Relaxed structures from a DFT study of an adlayer of OH on Al-terminated Al3Ta(110)

They can include metastable forms and reference structures, such as a clean host or a free molecule. Learned potentials proposed many of the starting structures, and made any amorphous part.

A slab (Al66H15O15Ta18), relaxed in rev-vdW-DF2 with the first 48 atoms held:
114
Lattice="10.8783 0 0 -2.7196 12.8247 0 0 0 25" pbc="T T F"
Al 1.36 2.138 6
Al 4.079 2.138 6
Al 6.799 2.138 6
Al 9.518 2.138 6
Al -1.36 6.412 6
Al 1.36 6.412 6
Al 4.079 6.412 6
Al 6.799 6.412 6
Al -1.36 10.687 6
Al 1.36 10.687 6
Al 4.079 10.687 6
Al 6.799 10.687 6
Al 0 0 7.36
Ta 2.72 0 7.36
Al 5.439 0 7.36
Ta 8.159 0 7.36
Ta 0 4.275 7.36
Al 2.72 4.275 7.36
Ta 5.439 4.275 7.36
Al 8.159 4.275 7.36
Al 0 8.55 7.36
Ta 2.72 8.55 7.36
Al 5.439 8.55 7.36
Ta 8.159 8.55 7.36
Al 1.36 2.138 8.72
Al 4.079 2.138 8.72
Al 6.799 2.138 8.72
Al 9.518 2.138 8.72
Al -1.36 6.412 8.72
Al 1.36 6.412 8.72
Al 4.079 6.412 8.72
Al 6.799 6.412 8.72
Al -1.36 10.687 8.72
Al 1.36 10.687 8.72
Al 4.079 10.687 8.72
Al 6.799 10.687 8.72
Ta 0 0 10.079
Al 2.72 0 10.079
Ta 5.439 0 10.079
Al 8.159 0 10.079
Al 0 4.275 10.079
Ta 2.72 4.275 10.079
Al 5.439 4.275 10.079
Ta 8.159 4.275 10.079
Ta 0 8.55 10.079
Al 2.72 8.55 10.079
Ta 5.439 8.55 10.079
Al 8.159 8.55 10.079
Al 4.061 2.128 11.443
Al -1.363 10.715 11.432
Al 6.799 2.102 11.462
Al 1.348 2.156 11.453
Al -1.34 6.413 11.488
Al 1.368 6.409 11.48
Al 4.087 6.38 11.467
Al 6.81 6.387 11.52
Al 4.071 10.652 11.488
Al 6.806 10.687 11.464
Al 9.535 2.13 11.555
Al 1.357 10.681 11.56
Ta 2.679 0.04 12.746
Ta 0.014 4.345 12.696
Ta 8.179 8.556 12.674
Al 8.188 4.132 12.814
Ta 5.471 4.235 12.765
Al 2.73 4.256 12.848
Ta 2.72 8.513 12.765
Al 5.439 8.478 12.843
Al 2.712 12.804 12.847
Ta 5.438 12.779 12.77
Al 0.011 8.491 12.863
Al 8.153 12.808 12.86
Al -1.453 10.556 14.092
Al 6.835 2.038 14.249
Al 1.388 2.116 14.16
Al 4.104 2.147 14.226
Al 4.146 6.414 14.245
Al 6.745 10.582 14.239
Al 1.364 6.378 14.291
Al 4.045 10.696 14.255
O 8.12 7.096 14.52
Al 6.75 5.638 14.715
Al 9.555 5.779 14.69
O 0.155 11.229 14.762
Al 1.531 9.811 14.904
Al 9.311 1.021 15.038
H -0.433 3.237 15.105
O -0.142 2.286 15.199
H 8.076 7.711 15.282
O 5.402 10.119 15.448
O 8.189 10.85 15.421
O 2.704 2.654 15.495
O 2.786 5.879 15.457
O 5.378 1.63 15.56
O -0.008 6.69 15.559
O 5.528 6.726 15.648
O 2.766 11.047 15.593
H 0.048 11.714 15.604
H 2.781 4.925 15.7
H 5.353 9.183 15.732
O 8.034 2.28 15.781
H 2.597 11.988 15.801
O 8.175 5.1 15.869
H 8.203 4.124 16.017
H 0.108 7.6 16.001
H 7.956 11.665 15.99
H 2.66 2.106 16.304
H 5.382 2.324 16.252
O 0.763 9.064 16.357
O 9.806 0.1 16.509
H 5.233 6.491 16.547
H 7.671 1.897 16.603
H 10.269 0.634 17.174
H 1.302 8.996 17.161

A slab (Al66H15O15Ta18), relaxed in rev-vdW-DF2 with the first 48 atoms held:
114
Lattice="10.8783 0 0 -2.7196 12.8247 0 0 0 25" pbc="T T F"
Al 1.36 2.138 6
Al 4.079 2.138 6
Al 6.799 2.138 6
Al 9.518 2.138 6
Al -1.36 6.412 6
Al 1.36 6.412 6
Al 4.079 6.412 6
Al 6.799 6.412 6
Al -1.36 10.687 6
Al 1.36 10.687 6
Al 4.079 10.687 6
Al 6.799 10.687 6
Al 0 0 7.36
Ta 2.72 0 7.36
Al 5.439 0 7.36
Ta 8.159 0 7.36
Ta 0 4.275 7.36
Al 2.72 4.275 7.36
Ta 5.439 4.275 7.36
Al 8.159 4.275 7.36
Al 0 8.55 7.36
Ta 2.72 8.55 7.36
Al 5.439 8.55 7.36
Ta 8.159 8.55 7.36
Al 1.36 2.138 8.72
Al 4.079 2.138 8.72
Al 6.799 2.138 8.72
Al 9.518 2.138 8.72
Al -1.36 6.412 8.72
Al 1.36 6.412 8.72
Al 4.079 6.412 8.72
Al 6.799 6.412 8.72
Al -1.36 10.687 8.72
Al 1.36 10.687 8.72
Al 4.079 10.687 8.72
Al 6.799 10.687 8.72
Ta 0 0 10.079
Al 2.72 0 10.079
Ta 5.439 0 10.079
Al 8.159 0 10.079
Al 0 4.275 10.079
Ta 2.72 4.275 10.079
Al 5.439 4.275 10.079
Ta 8.159 4.275 10.079
Ta 0 8.55 10.079
Al 2.72 8.55 10.079
Ta 5.439 8.55 10.079
Al 8.159 8.55 10.079
Al 4.066 2.132 11.445
Al 6.798 2.099 11.468
Al 1.349 2.152 11.463
Al -1.344 6.415 11.474
Al 1.376 6.419 11.472
Al 4.088 6.385 11.463
Al 6.808 6.387 11.528
Al 4.073 10.646 11.476
Al -1.361 10.704 11.457
Al 6.805 10.679 11.456
Al 9.538 2.119 11.568
Al 1.346 10.677 11.554
Ta 2.678 0.058 12.678
Ta 0.013 4.341 12.688
Ta 2.734 8.537 12.743
Ta 8.191 8.551 12.685
Al 8.186 4.112 12.813
Ta 5.459 4.228 12.771
Al 2.695 12.76 12.844
Ta 5.426 12.768 12.758
Al 2.732 4.254 12.866
Al 0.03 8.473 12.895
Al 5.442 8.464 12.855
Al 8.156 12.78 12.869
Al 1.243 2.107 14.181
Al 4.174 6.382 14.241
Al -1.367 10.562 14.18
Al 6.771 10.563 14.211
Al 4.064 10.713 14.246
Al 4 2.001 14.253
Al 6.781 2.047 14.259
Al 1.299 6.256 14.251
O 8.129 7.044 14.521
Al 6.758 5.593 14.724
Al 9.535 5.69 14.707
Al 1.64 9.693 15.036
Al 9.177 0.877 15.114
O 0.141 10.84 15.223
H 0.364 11.806 15.226
H 8.09 7.659 15.282
O -0.106 1.834 15.432
O 2.614 2.55 15.449
O 8.17 10.817 15.436
O 5.338 1.571 15.537
O 2.754 6.177 15.49
O 5.429 10.157 15.466
O -0.017 6.558 15.593
O 2.824 11.03 15.629
H 2.626 3.491 15.726
O 5.549 6.679 15.671
O 7.986 2.263 15.768
H 5.378 9.226 15.766
H 2.603 11.963 15.821
O 8.175 5.033 15.876
H 8.21 4.049 15.993
H 7.969 11.58 16.049
H 2.596 6.965 16.07
H 0.187 7.373 16.133
H 5.283 2.201 16.284
H 0.201 1.707 16.35
O 1.424 8.6 16.465
H 7.645 1.953 16.63
H 5.259 6.386 16.556
O 6.665 12.758 16.628
H 6.035 12.03 16.765
H 1.36 9.033 17.332

A slab (Al66H18O18Ta18), relaxed in rev-vdW-DF2 with the first 48 atoms held:
120
Lattice="10.8783 0 0 -2.7196 12.8247 0 0 0 25" pbc="T T F"
Al 1.36 2.138 6
Al 4.079 2.138 6
Al 6.799 2.138 6
Al 9.518 2.138 6
Al -1.36 6.412 6
Al 1.36 6.412 6
Al 4.079 6.412 6
Al 6.799 6.412 6
Al -1.36 10.687 6
Al 1.36 10.687 6
Al 4.079 10.687 6
Al 6.799 10.687 6
Al 0 0 7.36
Ta 2.72 0 7.36
Al 5.439 0 7.36
Ta 8.159 0 7.36
Ta 0 4.275 7.36
Al 2.72 4.275 7.36
Ta 5.439 4.275 7.36
Al 8.159 4.275 7.36
Al 0 8.55 7.36
Ta 2.72 8.55 7.36
Al 5.439 8.55 7.36
Ta 8.159 8.55 7.36
Al 1.36 2.138 8.72
Al 4.079 2.138 8.72
Al 6.799 2.138 8.72
Al 9.518 2.138 8.72
Al -1.36 6.412 8.72
Al 1.36 6.412 8.72
Al 4.079 6.412 8.72
Al 6.799 6.412 8.72
Al -1.36 10.687 8.72
Al 1.36 10.687 8.72
Al 4.079 10.687 8.72
Al 6.799 10.687 8.72
Ta 0 0 10.079
Al 2.72 0 10.079
Ta 5.439 0 10.079
Al 8.159 0 10.079
Al 0 4.275 10.079
Ta 2.72 4.275 10.079
Al 5.439 4.275 10.079
Ta 8.159 4.275 10.079
Ta 0 8.55 10.079
Al 2.72 8.55 10.079
Ta 5.439 8.55 10.079
Al 8.159 8.55 10.079
Al 1.414 2.139 11.437
Al 1.347 6.383 11.448
Al 6.798 6.437 11.415
Al 6.813 2.126 11.453
Al 9.536 2.119 11.488
Al 4.079 6.418 11.494
Al -1.367 10.721 11.548
Al 1.368 10.696 11.53
Al 6.773 10.707 11.472
Al 4.122 2.167 11.566
Al -1.354 6.401 11.576
Al 4.068 10.679 11.561
Ta 2.769 0.039 12.744
Ta 8.163 0.002 12.741
Ta 0.047 4.169 12.669
Ta 5.511 4.337 12.688
Ta 2.655 8.471 12.669
Al 2.748 4.267 12.836
Al -0.034 8.521 12.84
Ta 8.139 8.604 12.766
Al 0.019 0.066 12.851
Al 8.221 4.339 12.864
Al 5.398 8.654 12.9
Al 2.755 12.796 12.915
Al 6.869 6.44 14.042
Al 6.678 2.316 14.126
Al 1.376 2.132 14.191
Al 1.193 6.291 14.162
Al 6.98 10.744 14.282
O 0.089 11.345 14.538
Al 1.586 10.084 14.566
O 5.178 5.937 14.763
Al 3.768 7.292 14.824
Al 9.786 3.101 14.926
Al 3.873 1.333 14.996
O 8.279 2.017 15.02
Al 9.095 7.412 15.018
Al -1.228 10.048 15.079
Al 4.458 11.719 15.099
H 0.281 11.948 15.379
O 2.685 2.661 15.549
H 2.913 3.612 15.501
H 5.248 5.359 15.548
O -0.181 6.59 15.492
O 5.534 1.953 15.553
O 2.523 6.055 15.574
O 7.847 6.19 15.63
O 5.698 10.444 15.628
O 2.949 10.756 15.636
O 8.356 11.261 15.578
H -2.344 12.225 15.563
H 8.16 1.316 15.739
O 0.117 1.835 15.664
H 8.262 5.33 15.936
H -0.421 5.718 15.929
O 0.433 9.489 15.918
H 5.337 9.54 15.855
H 5.979 1.291 16.162
H 3.25 9.978 16.169
O 3.55 0.127 16.308
O 9.561 4.246 16.337
O 4.249 8.247 16.299
H 0.444 8.601 16.316
O 8.97 8.721 16.34
O 7.283 0.12 16.456
H 0.566 2.117 16.483
H 2.175 6.272 16.459
H 8.044 8.887 16.593
H 3.065 0.382 17.106
H 4.538 7.811 17.117
H 9.44 3.897 17.236
H 4.73 12.594 17.345

A slab (Al66H18O18Ta18), relaxed in rev-vdW-DF2 with the first 48 atoms held:
120
Lattice="10.8783 0 0 -2.7196 12.8247 0 0 0 25" pbc="T T F"
Al 1.36 2.138 6
Al 4.079 2.138 6
Al 6.799 2.138 6
Al 9.518 2.138 6
Al -1.36 6.412 6
Al 1.36 6.412 6
Al 4.079 6.412 6
Al 6.799 6.412 6
Al -1.36 10.687 6
Al 1.36 10.687 6
Al 4.079 10.687 6
Al 6.799 10.687 6
Al 0 0 7.36
Ta 2.72 0 7.36
Al 5.439 0 7.36
Ta 8.159 0 7.36
Ta 0 4.275 7.36
Al 2.72 4.275 7.36
Ta 5.439 4.275 7.36
Al 8.159 4.275 7.36
Al 0 8.55 7.36
Ta 2.72 8.55 7.36
Al 5.439 8.55 7.36
Ta 8.159 8.55 7.36
Al 1.36 2.138 8.72
Al 4.079 2.138 8.72
Al 6.799 2.138 8.72
Al 9.518 2.138 8.72
Al -1.36 6.412 8.72
Al 1.36 6.412 8.72
Al 4.079 6.412 8.72
Al 6.799 6.412 8.72
Al -1.36 10.687 8.72
Al 1.36 10.687 8.72
Al 4.079 10.687 8.72
Al 6.799 10.687 8.72
Ta 0 0 10.079
Al 2.72 0 10.079
Ta 5.439 0 10.079
Al 8.159 0 10.079
Al 0 4.275 10.079
Ta 2.72 4.275 10.079
Al 5.439 4.275 10.079
Ta 8.159 4.275 10.079
Ta 0 8.55 10.079
Al 2.72 8.55 10.079
Ta 5.439 8.55 10.079
Al 8.159 8.55 10.079
Al 1.412 2.136 11.441
Al 6.811 2.129 11.432
Al 1.349 6.374 11.447
Al 6.8 6.43 11.416
Al 9.548 2.123 11.478
Al 4.072 6.412 11.495
Al 6.768 10.716 11.474
Al 4.124 2.16 11.561
Al -1.355 6.398 11.56
Al -1.364 10.728 11.555
Al 1.364 10.694 11.569
Al 4.072 10.678 11.574
Ta 2.747 0.06 12.727
Ta 0.047 4.163 12.692
Ta 5.513 4.34 12.687
Ta 2.687 8.464 12.686
Al 0.008 0.035 12.849
Ta 8.145 0.038 12.758
Al 0.005 8.539 12.812
Ta 8.144 8.604 12.756
Al 2.756 4.232 12.863
Al 8.206 4.329 12.853
Al 5.413 8.624 12.876
Al 2.727 12.747 12.915
Al 6.592 2.279 14.078
Al 1.399 6.34 14.142
Al 6.935 6.455 14.057
Al 1.37 2.081 14.216
Al 6.833 10.747 14.265
O 5.233 5.862 14.707
O 8.243 1.838 14.844
Al -1.492 10.048 14.778
Al 9.722 2.957 14.855
Al 3.916 7.319 14.853
Al 1.753 9.734 14.877
O 0.151 10.865 14.877
Al 3.844 1.185 15.033
Al 9.249 7.393 14.961
Al 4.404 11.72 15.101
O -0.154 6.305 15.202
H 5.277 5.268 15.483
O 8.224 11.257 15.51
H 8.101 1.197 15.633
O 0.052 1.714 15.633
O 5.499 1.911 15.55
O 2.651 2.502 15.621
H 2.928 3.44 15.64
O 7.935 6.263 15.64
O 5.567 10.42 15.573
H 0.25 11.571 15.589
H -2.487 12.219 15.592
H -0.382 5.457 15.672
O 2.567 6.264 15.653
O 2.801 11.044 15.668
H 8.294 5.377 15.945
H 5.265 9.497 15.904
O -1.231 8.759 16.119
H 5.979 1.32 16.195
O 9.442 4.1 16.249
H 2.247 11.712 16.169
H 2.138 6.874 16.305
O 4.661 8.123 16.285
O 1.385 8.794 16.424
O 0.98 12.811 16.419
O 7.32 0.136 16.464
H 0.455 1.98 16.481
H -0.287 8.742 16.478
H 5.282 7.639 16.851
H 9.431 3.793 17.17
H 1.871 9.149 17.186
H 3.422 0.307 17.291
H 4.985 12.601 17.28

A slab (Al66H18O18Ta18), relaxed in rev-vdW-DF2 with the first 48 atoms held:
120
Lattice="10.8783 0 0 -2.7196 12.8247 0 0 0 25" pbc="T T F"
Al 1.36 2.138 6
Al 4.079 2.138 6
Al 6.799 2.138 6
Al 9.518 2.138 6
Al -1.36 6.412 6
Al 1.36 6.412 6
Al 4.079 6.412 6
Al 6.799 6.412 6
Al -1.36 10.687 6
Al 1.36 10.687 6
Al 4.079 10.687 6
Al 6.799 10.687 6
Al 0 0 7.36
Ta 2.72 0 7.36
Al 5.439 0 7.36
Ta 8.159 0 7.36
Ta 0 4.275 7.36
Al 2.72 4.275 7.36
Ta 5.439 4.275 7.36
Al 8.159 4.275 7.36
Al 0 8.55 7.36
Ta 2.72 8.55 7.36
Al 5.439 8.55 7.36
Ta 8.159 8.55 7.36
Al 1.36 2.138 8.72
Al 4.079 2.138 8.72
Al 6.799 2.138 8.72
Al 9.518 2.138 8.72
Al -1.36 6.412 8.72
Al 1.36 6.412 8.72
Al 4.079 6.412 8.72
Al 6.799 6.412 8.72
Al -1.36 10.687 8.72
Al 1.36 10.687 8.72
Al 4.079 10.687 8.72
Al 6.799 10.687 8.72
Ta 0 0 10.079
Al 2.72 0 10.079
Ta 5.439 0 10.079
Al 8.159 0 10.079
Al 0 4.275 10.079
Ta 2.72 4.275 10.079
Al 5.439 4.275 10.079
Ta 8.159 4.275 10.079
Ta 0 8.55 10.079
Al 2.72 8.55 10.079
Ta 5.439 8.55 10.079
Al 8.159 8.55 10.079
Al 6.795 2.101 11.44
Al 1.393 2.167 11.447
Al 6.791 6.433 11.439
Al 9.532 2.128 11.502
Al 4.095 2.151 11.51
Al 1.369 6.387 11.456
Al 4.088 6.401 11.521
Al 9.511 6.422 11.5
Al 1.372 10.699 11.526
Al 6.774 10.688 11.479
Al -1.377 10.702 11.551
Al 4.069 10.679 11.589
Ta 5.493 4.268 12.615
Ta 2.745 0.052 12.738
Ta 0.008 4.238 12.727
Ta 2.691 8.473 12.689
Ta 8.135 0.028 12.765
Al 0.012 0.089 12.827
Al 8.163 4.228 12.799
Al 0 8.502 12.786
Al 5.442 0 12.903
Al 2.776 4.239 12.874
Al 5.406 8.625 12.925
Ta 8.137 8.567 12.855
Al 6.562 2.354 14.133
Al 6.749 6.318 14.104
Al 1.334 2.152 14.213
Al -1.289 6.245 14.235
Al 1.422 6.287 14.197
Al 6.826 10.894 14.235
Al 1.558 10.052 14.549
O 0.122 11.373 14.502
O 8.259 1.732 14.697
Al -1.243 10.089 14.747
Al 9.682 3.008 14.882
Al 3.849 1.332 15.003
Al 3.797 7.45 14.983
O 8.543 8.662 15.103
Al 4.334 11.702 15.08
O 5.286 6.305 15.249
H 4.973 5.372 15.328
O 8.109 6.033 15.319
O 0.034 6.764 15.392
O 8.346 11.218 15.438
H 0.265 11.968 15.37
H -2.348 12.182 15.449
H 8.127 1.142 15.511
H 2.916 3.578 15.535
O 0.05 1.793 15.641
O 5.517 1.913 15.601
O 2.646 2.637 15.573
O 5.641 10.489 15.627
O 2.644 6.082 15.66
H 0.033 7.697 15.745
O 2.833 10.758 15.694
H 7.822 8.606 15.75
H 8.247 5.177 15.851
O 0.217 9.386 15.894
H 5.285 9.613 15.944
H 5.973 1.239 16.19
H 3.189 9.97 16.205
O 3.472 0.117 16.325
O 9.024 3.837 16.346
O 7.234 0.112 16.432
H 0.403 2.11 16.495
H 2.178 6.211 16.507
O 4.052 8.505 16.457
H 0.299 9.772 16.787
H 2.87 0.446 17.012
H 8.557 3.314 17.017
H 4.322 8.065 17.28
H 4.799 12.582 17.289

A slab (Al66H18O18Ta18), relaxed in rev-vdW-DF2 with the first 48 atoms held:
120
Lattice="10.8783 0 0 -2.7196 12.8247 0 0 0 25" pbc="T T F"
Al 1.36 2.138 6
Al 4.079 2.138 6
Al 6.799 2.138 6
Al 9.518 2.138 6
Al -1.36 6.412 6
Al 1.36 6.412 6
Al 4.079 6.412 6
Al 6.799 6.412 6
Al -1.36 10.687 6
Al 1.36 10.687 6
Al 4.079 10.687 6
Al 6.799 10.687 6
Al 0 0 7.36
Ta 2.72 0 7.36
Al 5.439 0 7.36
Ta 8.159 0 7.36
Ta 0 4.275 7.36
Al 2.72 4.275 7.36
Ta 5.439 4.275 7.36
Al 8.159 4.275 7.36
Al 0 8.55 7.36
Ta 2.72 8.55 7.36
Al 5.439 8.55 7.36
Ta 8.159 8.55 7.36
Al 1.36 2.138 8.72
Al 4.079 2.138 8.72
Al 6.799 2.138 8.72
Al 9.518 2.138 8.72
Al -1.36 6.412 8.72
Al 1.36 6.412 8.72
Al 4.079 6.412 8.72
Al 6.799 6.412 8.72
Al -1.36 10.687 8.72
Al 1.36 10.687 8.72
Al 4.079 10.687 8.72
Al 6.799 10.687 8.72
Ta 0 0 10.079
Al 2.72 0 10.079
Ta 5.439 0 10.079
Al 8.159 0 10.079
Al 0 4.275 10.079
Ta 2.72 4.275 10.079
Al 5.439 4.275 10.079
Ta 8.159 4.275 10.079
Ta 0 8.55 10.079
Al 2.72 8.55 10.079
Ta 5.439 8.55 10.079
Al 8.159 8.55 10.079
Al 1.413 2.14 11.437
Al 6.817 2.127 11.431
Al 6.8 6.434 11.409
Al 9.543 2.121 11.488
Al 1.348 6.381 11.451
Al 4.077 6.417 11.494
Al -1.369 10.717 11.541
Al 1.368 10.689 11.535
Al 6.77 10.708 11.477
Al 4.123 2.171 11.56
Al -1.352 6.399 11.575
Al 4.069 10.677 11.578
Ta 2.764 0.042 12.737
Ta 8.164 0.015 12.745
Ta 0.051 4.169 12.672
Ta 5.516 4.337 12.685
Ta 2.658 8.469 12.69
Al 2.746 4.258 12.84
Al -0.033 8.523 12.84
Ta 8.138 8.599 12.769
Al 0.016 0.042 12.853
Al 8.225 4.337 12.858
Al 5.4 8.642 12.901
Al 2.756 12.8 12.901
Al 6.878 6.428 14.028
Al 6.697 2.29 14.079
Al 1.381 2.11 14.191
Al 1.232 6.311 14.169
Al 6.922 10.72 14.293
O 0.049 11.329 14.488
Al 1.633 10.013 14.616
O 5.185 5.834 14.677
Al 3.82 7.28 14.827
Al 9.786 3.067 14.906
Al 3.902 1.338 14.958
O 8.302 1.948 14.951
Al 9.106 7.384 15.009
Al -1.261 10.029 15.053
Al 4.427 11.733 15.097
H 0.229 11.912 15.296
O 5.556 2.01 15.53
H 5.252 5.263 15.469
O -0.174 6.555 15.473
O 2.692 2.618 15.569
H 2.904 3.574 15.558
O 2.553 6.067 15.582
O 7.841 6.173 15.624
O 5.591 10.414 15.595
O 2.762 11.085 15.595
O 8.311 11.223 15.583
H -2.408 12.191 15.587
H 8.162 1.269 15.694
O 0.116 1.808 15.661
H 8.249 5.307 15.924
H -0.408 5.679 15.899
O 0.407 9.54 15.946
H 5.24 9.507 15.885
H 2.238 11.745 16.138
H 5.992 1.39 16.178
O 3.72 0.106 16.315
O 9.521 4.199 16.318
O 4.52 8.084 16.278
O 8.974 8.688 16.333
H 0.413 8.702 16.438
O 7.306 0.135 16.465
H 0.562 2.09 16.482
H 2.232 6.306 16.472
H 8.048 8.835 16.594
H 5.018 7.579 16.94
H 3.338 0.384 17.162
H 9.408 3.847 17.216
H 4.896 12.597 17.311

A slab (Al66H21O21Ta18), relaxed in rev-vdW-DF2 with the first 48 atoms held:
126
Lattice="10.8783 0 0 -2.7196 12.8247 0 0 0 25" pbc="T T F"
Al 1.36 2.138 6
Al 4.079 2.138 6
Al 6.799 2.138 6
Al 9.518 2.138 6
Al -1.36 6.412 6
Al 1.36 6.412 6
Al 4.079 6.412 6
Al 6.799 6.412 6
Al -1.36 10.687 6
Al 1.36 10.687 6
Al 4.079 10.687 6
Al 6.799 10.687 6
Al 0 0 7.36
Ta 2.72 0 7.36
Al 5.439 0 7.36
Ta 8.159 0 7.36
Ta 0 4.275 7.36
Al 2.72 4.275 7.36
Ta 5.439 4.275 7.36
Al 8.159 4.275 7.36
Al 0 8.55 7.36
Ta 2.72 8.55 7.36
Al 5.439 8.55 7.36
Ta 8.159 8.55 7.36
Al 1.36 2.138 8.72
Al 4.079 2.138 8.72
Al 6.799 2.138 8.72
Al 9.518 2.138 8.72
Al -1.36 6.412 8.72
Al 1.36 6.412 8.72
Al 4.079 6.412 8.72
Al 6.799 6.412 8.72
Al -1.36 10.687 8.72
Al 1.36 10.687 8.72
Al 4.079 10.687 8.72
Al 6.799 10.687 8.72
Ta 0 0 10.079
Al 2.72 0 10.079
Ta 5.439 0 10.079
Al 8.159 0 10.079
Al 0 4.275 10.079
Ta 2.72 4.275 10.079
Al 5.439 4.275 10.079
Ta 8.159 4.275 10.079
Ta 0 8.55 10.079
Al 2.72 8.55 10.079
Ta 5.439 8.55 10.079
Al 8.159 8.55 10.079
Al 6.794 2.114 11.385
Al 1.386 2.167 11.417
Al 1.368 6.392 11.435
Al 9.525 2.137 11.508
Al 4.073 6.389 11.494
Al 6.814 6.412 11.497
Al -1.374 10.718 11.545
Al 4.084 10.683 11.53
Al 6.778 10.688 11.469
Al 4.109 2.16 11.556
Al -1.346 6.43 11.585
Al 1.369 10.704 11.557
Ta 5.478 4.288 12.666
Ta 2.782 8.491 12.742
Ta 8.091 0.016 12.762
Ta 2.716 0.079 12.762
Al 10.833 0.07 12.817
Ta 0.025 4.239 12.783
Al 2.743 4.226 12.803
Al 8.15 4.248 12.816
Al 0.054 8.638 12.808
Ta 8.172 8.586 12.844
Al 5.488 8.549 12.851
Al 2.687 12.768 12.898
Al 6.579 2.201 13.995
Al 1.58 6.478 14.093
Al 1.304 2.12 14.156
Al 6.682 10.884 14.227
Al 6.794 6.475 14.262
Al -1.236 6.227 14.381
Al 1.381 10.579 14.518
O 8.222 1.515 14.623
O 3.068 9.772 14.552
O -0.232 11.623 14.63
O 5.217 5.432 14.685
Al -1.383 10.121 14.767
Al 3.802 1.534 14.924
Al 9.475 2.897 14.929
Al 4.055 7.039 15.006
O -0.395 4.53 15.078
O 8.573 8.579 15.138
Al 4.064 11.485 15.11
O 0.185 6.918 15.312
H 8.012 0.892 15.443
H 5.231 4.737 15.373
O 8.135 5.918 15.4
H 3.112 9.174 15.384
H -0.136 12.232 15.44
O 2.575 2.824 15.508
H 2.715 3.803 15.487
O 2.665 5.717 15.544
O 8.141 11.153 15.508
O -0.005 1.838 15.587
O 5.532 1.997 15.555
H 0.197 7.891 15.557
O 5.493 10.374 15.634
H 8.303 12.117 15.565
H 0.341 4.653 15.708
O 5.929 7.569 15.705
H 7.744 8.531 15.654
H 5.478 9.393 15.746
O 0.223 9.516 15.751
H 8.174 4.992 15.854
O 2.323 11.466 15.883
H 5.924 1.324 16.174
O 3.343 0.472 16.395
O 8.524 3.542 16.351
H 2.35 6.11 16.386
O 3.377 8.028 16.422
H 1.883 12.21 16.369
O 4.564 12.822 16.358
H 0.331 2.085 16.47
H 6.123 7.178 16.582
H 7.757 3.029 16.651
H 0.363 9.741 16.692
H 2.937 0.985 17.111
H 3.971 8.418 17.082
H 5.1 12.492 17.098

A slab (Al66H21O21Ta18), relaxed in rev-vdW-DF2 with the first 48 atoms held:
126
Lattice="10.8783 0 0 -2.7196 12.8247 0 0 0 25" pbc="T T F"
Al 1.36 2.138 6
Al 4.079 2.138 6
Al 6.799 2.138 6
Al 9.518 2.138 6
Al -1.36 6.412 6
Al 1.36 6.412 6
Al 4.079 6.412 6
Al 6.799 6.412 6
Al -1.36 10.687 6
Al 1.36 10.687 6
Al 4.079 10.687 6
Al 6.799 10.687 6
Al 0 0 7.36
Ta 2.72 0 7.36
Al 5.439 0 7.36
Ta 8.159 0 7.36
Ta 0 4.275 7.36
Al 2.72 4.275 7.36
Ta 5.439 4.275 7.36
Al 8.159 4.275 7.36
Al 0 8.55 7.36
Ta 2.72 8.55 7.36
Al 5.439 8.55 7.36
Ta 8.159 8.55 7.36
Al 1.36 2.138 8.72
Al 4.079 2.138 8.72
Al 6.799 2.138 8.72
Al 9.518 2.138 8.72
Al -1.36 6.412 8.72
Al 1.36 6.412 8.72
Al 4.079 6.412 8.72
Al 6.799 6.412 8.72
Al -1.36 10.687 8.72
Al 1.36 10.687 8.72
Al 4.079 10.687 8.72
Al 6.799 10.687 8.72
Ta 0 0 10.079
Al 2.72 0 10.079
Ta 5.439 0 10.079
Al 8.159 0 10.079
Al 0 4.275 10.079
Ta 2.72 4.275 10.079
Al 5.439 4.275 10.079
Ta 8.159 4.275 10.079
Ta 0 8.55 10.079
Al 2.72 8.55 10.079
Ta 5.439 8.55 10.079
Al 8.159 8.55 10.079
Al 1.368 6.382 11.405
Al 4.106 6.411 11.4
Al 6.809 10.717 11.439
Al 1.388 2.162 11.466
Al 9.5 2.156 11.473
Al -1.348 6.4 11.485
Al 6.797 6.433 11.483
Al 4.064 10.647 11.541
Al -1.376 10.679 11.453
Al 6.807 2.129 11.562
Al 4.096 2.164 11.633
Al 1.339 10.635 11.616
Ta 2.715 8.408 12.721
Ta 8.09 8.539 12.67
Ta 5.413 12.742 12.734
Ta -0.018 12.815 12.673
Al 0.039 0.007 12.823
Ta -0.01 4.222 12.762
Al 8.209 4.285 12.823
Ta 5.497 4.402 12.781
Al 2.779 4.457 12.837
Al 0.103 8.325 12.799
Al 5.398 8.595 12.835
Al 2.711 12.669 12.912
Al 1.636 2.04 14.121
O -1.096 9.074 14.092
Al 6.777 10.527 14.143
O 9.723 0.815 14.193
Al 4.233 6.524 14.21
Al 6.681 2.304 14.292
O 1.527 5.15 14.258
Al -0.93 11.008 14.35
O 8.007 7.22 14.413
H 3.648 3.19 14.654
Al 9.97 2.623 14.842
Al 6.809 5.777 14.77
H 9.749 0.187 14.944
Al 1.738 7 14.935
H -1.004 8.533 14.911
Al 1.844 9.764 14.94
Al 3.854 0.871 15.037
H 1.75 4.575 15.023
Al 9.735 5.357 15.082
Al 4.507 11.649 15.115
O 6.012 4.027 15.217
H 7.998 7.768 15.222
O 3.084 2.618 15.256
O 8.292 11.071 15.307
O 5.547 1.489 15.514
O 8.193 2.383 15.474
O 5.568 6.872 15.632
O 0.585 1.831 15.74
O -0.046 6.736 15.657
H 5.746 7.837 15.651
O 5.672 10.22 15.717
O 0.234 10.481 15.681
H 5.222 3.901 15.779
O 3.122 6.039 15.805
O 2.928 10.97 15.798
H 0.634 0.918 16.081
H 6.11 0.872 16.079
O 8.147 5.552 16.09
H 7.969 3.014 16.181
H 8.313 10.657 16.193
O -0.743 3.986 16.311
O 1.831 8.397 16.282
H 0.433 11.278 16.259
H 7.991 0.674 16.446
H 2.445 11.612 16.373
H 3.623 6.4 16.556
H -0.086 7.086 16.567
H 5.945 10.502 16.612
O 4.706 12.715 16.57
O 0.885 12.798 16.61
H 0.129 3.815 16.708
H 2.639 8.443 16.82
H 8.097 4.956 16.854
H 3.699 0.471 17.439
